Relaxed point defects in MgHgTe2 (I-42d)

Each is one defect in a periodic cell, named by the atoms that it adds and removes. Nearby atoms may have rearranged, and its site needn't be the most stable one. Unless it was free, the lattice is the bulk crystal's, which may come from another functional.

One interstitial H atom (HHg32Mg32Te64, charge +1), loosely relaxed in r2SCAN+rVV10:
129
Lattice="12.9271 12.9271 0 -12.9271 12.9271 0 0 12.9271 13.0284" pbc="T T T"
Mg -6.445 6.46 0.008
Mg 0.009 6.455 0.047
Hg 3.262 9.695 0
Mg 0.012 12.936 0.006
Mg 6.477 12.931 0.006
Mg -6.42 12.957 0.031
Hg 3.215 16.135 0.007
Hg 9.714 16.142 0.016
Mg -6.438 19.419 0.006
Mg 0.003 19.395 0.007
Mg -0.037 25.75 0.004
H 0.622 2.748 0.501
Te -8.043 11.263 1.536
Te -11.391 14.675 1.508
Te -4.879 8.074 1.632
Te 1.571 8.103 1.633
Te -1.554 11.311 1.622
Te 4.91 11.319 1.633
Te -4.857 14.546 1.648
Te 1.564 14.542 1.648
Te 8.031 14.55 1.641
Te -1.564 17.78 1.624
Te 4.904 17.768 1.613
Te -1.607 24.202 1.639
Te -1.575 4.852 1.664
Te -8.002 17.84 1.679
Te -4.891 21.011 1.656
Te 1.565 20.968 1.68
Mg -6.457 9.691 3.218
Mg -6.433 16.154 3.236
Mg -0.009 22.613 3.247
Hg 3.19 6.509 3.296
Mg -0.001 9.706 3.269
Mg 6.459 9.701 3.268
Hg -3.189 12.9 3.282
Hg 3.239 12.915 3.262
Hg 9.649 12.892 3.256
Mg -0.002 16.167 3.258
Mg 6.457 16.168 3.262
Hg 3.285 19.344 3.294
Hg -3.217 19.376 3.268
Hg 9.683 19.392 3.295
Mg -0.051 29.108 3.35
Hg 3.654 25.448 3.65
Te -1.615 8.141 4.896
Te -4.867 11.271 4.869
Te 1.628 11.257 4.892
Te -8.04 14.636 4.932
Te -1.603 14.6 4.896
Te 4.848 14.598 4.887
Te -11.317 17.739 4.914
Te -4.845 17.724 4.888
Te 1.618 17.719 4.894
Te 8.057 17.735 4.902
Te -1.602 21.048 4.895
Te -8.063 21.052 4.905
Te 4.844 21.091 4.881
Te -4.857 24.175 4.913
Te 1.53 24.224 4.928
Te -1.652 27.494 4.899
Mg -3.239 9.719 6.503
Hg -0.006 12.898 6.508
Hg 6.443 12.919 6.517
Mg -3.217 16.174 6.513
Mg 3.249 16.17 6.52
Mg 9.693 16.176 6.511
Hg -0.018 19.35 6.521
Hg -6.459 19.365 6.53
Hg 6.44 19.405 6.518
Hg 12.901 19.394 6.542
Mg -9.676 22.629 6.521
Mg -3.211 22.619 6.517
Mg 3.19 22.624 6.508
Mg 3.215 29.109 6.547
Hg 6.509 25.825 6.585
Hg -0.065 25.927 6.634
Te -1.673 11.315 8.15
Te 1.678 14.533 8.121
Te -11.243 21.002 8.135
Te -4.783 21.004 8.139
Te 1.648 21.005 8.13
Te 8.13 21.021 8.128
Te 4.774 24.233 8.139
Te -4.778 27.456 8.122
Te -4.782 14.566 8.154
Te -8.115 17.766 8.167
Te -1.66 17.759 8.18
Te 4.791 17.792 8.16
Te -8.127 24.239 8.166
Te -1.667 24.213 8.187
Te 1.671 27.5 8.181
Te -1.677 30.705 8.159
Hg 6.514 16.17 9.716
Hg 12.91 22.579 9.738
Mg 3.211 12.923 9.769
Hg 0.001 16.085 9.762
Mg -9.684 19.392 9.777
Mg -3.228 19.396 9.783
Mg 3.207 19.414 9.768
Mg 9.677 19.405 9.772
Hg -6.439 22.613 9.763
Hg 0.022 22.597 9.808
Hg 6.454 22.604 9.759
Mg -3.247 25.844 9.788
Mg 3.234 25.85 9.785
Mg 9.686 25.853 9.779
Hg -0.015 29.108 9.809
Hg 6.476 29.073 9.811
Te -1.615 14.461 11.421
Te -4.822 17.818 11.417
Te 1.594 17.83 11.385
Te -8.053 20.95 11.396
Te -1.598 20.935 11.419
Te 4.847 20.949 11.399
Te -11.324 24.265 11.383
Te -4.849 24.28 11.421
Te 1.626 24.287 11.415
Te 8.063 24.284 11.39
Te -8.019 27.386 11.352
Te -1.617 27.411 11.401
Te 4.847 27.415 11.412
Te -4.849 30.756 11.405
Te 1.625 30.765 11.413
Te -1.616 33.876 11.4
Hg 3.53 16.37 12.81
Hg -3.213 22.606 13.024
Hg 9.66 22.59 13.001
Hg -3.216 29.088 13.014
Hg 3.128 35.429 12.97

One interstitial H atom (HHg32Mg32Te64, charge -1), relaxed in r2SCAN+rVV10:
129
Lattice="12.9271 12.9271 0 -12.9271 12.9271 0 0 12.9271 13.0284" pbc="T T T"
Hg 3.219 3.247 0.006
Mg -6.395 6.437 0.015
Mg 6.431 6.444 0.005
Mg 0.028 6.476 0.032
Hg -3.23 9.681 0.019
Hg 3.228 9.686 0.008
Mg -6.493 12.911 0.044
Mg -0.005 12.939 0.016
Mg 6.451 12.954 0.02
Hg -3.262 16.147 0.049
Hg 3.213 16.16 0.012
Mg -0.043 19.379 0.008
Mg 0.341 25.389 0.5
Te -1.576 4.853 1.617
Te -8.109 11.324 1.633
Te -1.568 11.325 1.649
Te 4.891 11.324 1.64
Te 7.969 14.639 1.618
Te 4.88 17.806 1.621
Te 1.584 20.943 1.597
Te -1.954 24.253 1.6
H 1.259 24.275 1.647
Te -4.908 8.107 1.667
Te 1.577 8.094 1.675
Te -4.912 14.531 1.674
Te 1.56 14.549 1.656
Te -11.323 14.635 1.719
Te -8.032 17.77 1.654
Te -1.599 17.789 1.661
Te -4.969 20.916 1.712
Mg 0.315 23.134 2.772
Mg -6.513 9.747 3.247
Mg -0.007 9.712 3.288
Mg 6.43 9.694 3.279
Hg -3.218 12.929 3.31
Hg 3.224 12.916 3.29
Hg -9.678 13.006 3.347
Hg 9.509 12.997 3.31
Mg -6.405 16.221 3.298
Mg -0.008 16.179 3.27
Mg 6.418 16.212 3.278
Mg 12.892 16.197 3.293
Hg -9.694 19.367 3.296
Hg 3.192 19.355 3.292
Hg 9.696 19.379 3.254
Hg -3.09 19.517 3.392
Te -1.39 21.297 4.706
Te -1.621 8.13 4.903
Te -4.866 11.265 4.904
Te 1.609 11.266 4.927
Te -1.601 14.603 4.923
Te 4.837 14.606 4.908
Te -11.316 17.721 4.931
Te 1.573 17.742 4.933
Te 8.071 17.741 4.902
Te -4.771 17.785 4.913
Te -8.087 21.047 4.932
Te 4.831 21.067 4.88
Te -4.897 24.168 4.943
Te -1.652 27.512 4.886
Te -7.985 14.655 4.951
Te 1.653 24.246 4.961
Hg -0.125 19.504 6.446
Mg -3.132 22.61 6.436
Mg -9.662 16.173 6.549
Mg 3.219 16.185 6.53
Mg 9.694 16.164 6.519
Hg 6.434 19.397 6.513
Mg 3.237 22.627 6.536
Mg 9.683 22.627 6.524
Hg -0.042 25.842 6.539
Hg -0.015 32.304 6.54
Hg 0.011 12.936 6.583
Hg -6.396 12.964 6.582
Mg -3.201 16.19 6.56
Hg -6.448 19.377 6.557
Mg -9.706 22.615 6.552
Hg -6.518 25.828 6.553
Te -4.713 21.018 8.102
Te 1.661 21.002 8.136
Te 8.108 21.017 8.146
Te 4.78 24.287 8.14
Te -4.812 27.471 8.136
Te 1.648 27.492 8.14
Te -1.69 11.318 8.167
Te -4.716 14.557 8.223
Te 1.664 14.581 8.174
Te -8.101 17.777 8.196
Te -1.607 17.791 8.178
Te 4.793 17.787 8.168
Te -11.277 20.994 8.17
Te -8.135 24.215 8.198
Te -1.688 24.239 8.179
Te -1.692 30.704 8.17
Hg 6.424 22.645 9.739
Mg 3.223 12.944 9.78
Hg -6.414 16.167 9.823
Mg -3.206 19.395 9.785
Mg 3.208 19.4 9.786
Mg 9.663 19.397 9.785
Hg -6.392 22.588 9.755
Hg 0.02 22.613 9.769
Hg 12.881 22.598 9.786
Mg -3.261 25.868 9.792
Mg 3.209 25.885 9.78
Hg -6.469 29.062 9.783
Hg -0.011 29.075 9.788
Mg 3.237 32.325 9.803
Mg -3.14 12.955 9.892
Hg -0.097 16.068 9.889
Te -11.282 24.235 11.345
Te -4.749 17.788 11.446
Te 1.601 17.828 11.406
Te -7.99 20.915 11.382
Te -1.595 20.968 11.425
Te 4.844 20.966 11.401
Te -4.853 24.296 11.431
Te 1.614 24.302 11.415
Te 8.02 24.315 11.373
Te -8.086 27.422 11.425
Te -1.637 27.429 11.424
Te 4.837 27.44 11.406
Te -4.862 30.743 11.416
Te 1.596 30.76 11.409
Te -1.675 33.89 11.43
Te -1.385 14.274 11.601
Hg -3.092 15.999 12.967
Hg 9.462 22.512 13.004
Hg 3.229 35.461 12.976

One interstitial H atom (HHg32Mg32Te64, atomic moments summing to 0.5 μB), relaxed in r2SCAN+rVV10:
129
Lattice="12.9271 12.9271 0 -12.9271 12.9271 0 0 12.9271 13.0284" pbc="T T T"
Hg -3.223 3.242 0.008
Mg 0.027 6.454 0.001
Hg -3.217 9.676 -0.001
H 0.371 2.935 0.435
Te -11.539 14.801 1.397
Te -1.581 4.876 1.638
Te -4.9 8.086 1.623
Te 1.579 8.082 1.63
Te -8.012 11.302 1.567
Te -1.557 11.312 1.613
Te 4.905 11.319 1.617
Te -4.886 14.549 1.624
Te 1.57 14.546 1.63
Te 8.032 14.551 1.629
Te -7.978 17.816 1.648
Te -1.557 17.782 1.614
Te 4.899 17.78 1.613
Te -4.885 21.016 1.635
Te 1.568 21.01 1.623
Te -1.573 24.23 1.625
Hg -9.753 13.009 3.13
Hg -3.242 6.475 3.25
Mg -6.47 9.71 3.226
Mg 0.005 9.7 3.248
Mg 6.464 9.702 3.249
Mg 0.003 16.165 3.249
Mg 6.462 16.168 3.249
Hg -3.225 12.919 3.253
Hg 3.235 12.924 3.255
Hg 9.68 12.917 3.251
Mg -6.435 16.157 3.27
Mg 12.857 16.2 3.348
Hg -9.695 19.401 3.271
Hg -3.216 19.389 3.261
Hg 3.233 19.39 3.252
Mg 0.007 22.622 3.257
Te -1.613 8.136 4.879
Te -4.858 11.268 4.868
Te 1.62 11.262 4.881
Te -8.079 14.616 4.862
Te -1.611 14.596 4.878
Te 4.851 14.597 4.881
Te -11.295 17.729 4.897
Te -4.828 17.733 4.887
Te 1.619 17.727 4.878
Te 8.077 17.731 4.878
Te -8.065 21.06 4.893
Te -1.605 21.056 4.886
Te 4.845 21.072 4.868
Te -4.847 24.18 4.889
Te 1.604 24.203 4.856
Te -1.636 27.492 4.913
Hg -0.004 6.471 6.514
Mg -3.237 9.708 6.49
Mg 3.239 9.704 6.51
Hg -6.48 12.947 6.484
Hg 0.003 12.925 6.51
Hg 6.464 12.924 6.509
Mg -9.667 16.157 6.512
Mg -3.218 16.164 6.514
Mg 3.235 16.166 6.506
Mg 9.688 16.175 6.511
Hg -6.449 19.38 6.522
Hg 0.006 19.384 6.516
Hg 6.459 19.403 6.492
Mg -3.216 22.622 6.513
Mg 3.219 22.647 6.482
Hg 0.022 25.818 6.521
Te -1.67 11.312 8.133
Te 1.667 14.55 8.13
Te -4.806 14.554 8.116
Te -8.119 17.778 8.15
Te 4.806 17.786 8.132
Te -11.253 21.009 8.128
Te -4.782 21.005 8.136
Te 1.67 21.022 8.114
Te 8.127 21.018 8.119
Te -8.119 24.237 8.149
Te 4.793 24.25 8.123
Te -4.786 27.467 8.127
Te 1.67 27.475 8.125
Te -1.661 30.704 8.142
Te -1.652 17.774 8.152
Te -1.655 24.227 8.155
Mg -3.263 12.925 9.732
Hg 6.49 16.177 9.742
Mg 3.237 19.417 9.736
Mg 9.695 19.406 9.75
Hg 6.452 22.629 9.746
Hg -0.005 9.687 9.752
Mg 3.231 12.933 9.754
Hg -0.005 16.139 9.785
Hg -6.454 16.154 9.77
Mg -9.691 19.39 9.762
Mg -3.218 19.392 9.771
Hg -6.451 22.609 9.774
Hg 0.011 22.606 9.774
Mg -3.217 25.853 9.762
Mg 3.234 25.86 9.758
Hg 0.009 29.078 9.766
Te -1.66 14.483 11.367
Te -4.838 17.826 11.398
Te 1.64 17.847 11.361
Te -8.071 20.946 11.385
Te -1.595 20.942 11.405
Te 4.849 20.962 11.386
Te -11.3 24.281 11.384
Te -4.819 24.274 11.385
Te 1.623 24.29 11.393
Te 8.072 24.288 11.384
Te -8.036 27.401 11.375
Te -1.608 27.421 11.392
Te 4.85 27.422 11.392
Te -4.834 30.76 11.391
Te 1.62 30.753 11.393
Te -1.614 33.885 11.389
Hg 3.432 16.284 12.916
Mg -6.455 19.396 13.021
Mg 6.491 19.424 13.005
Hg -9.681 22.605 13.019
Hg 3.24 22.623 13.024
Hg 9.688 22.617 13.009
Mg -6.424 25.839 13.017
Mg 12.867 25.797 12.961
Mg 0.01 25.858 13.021
Mg 6.47 25.864 13.019
Hg -3.219 29.082 13.025
Hg 3.235 29.081 13.025
Mg 0.009 32.324 13.019
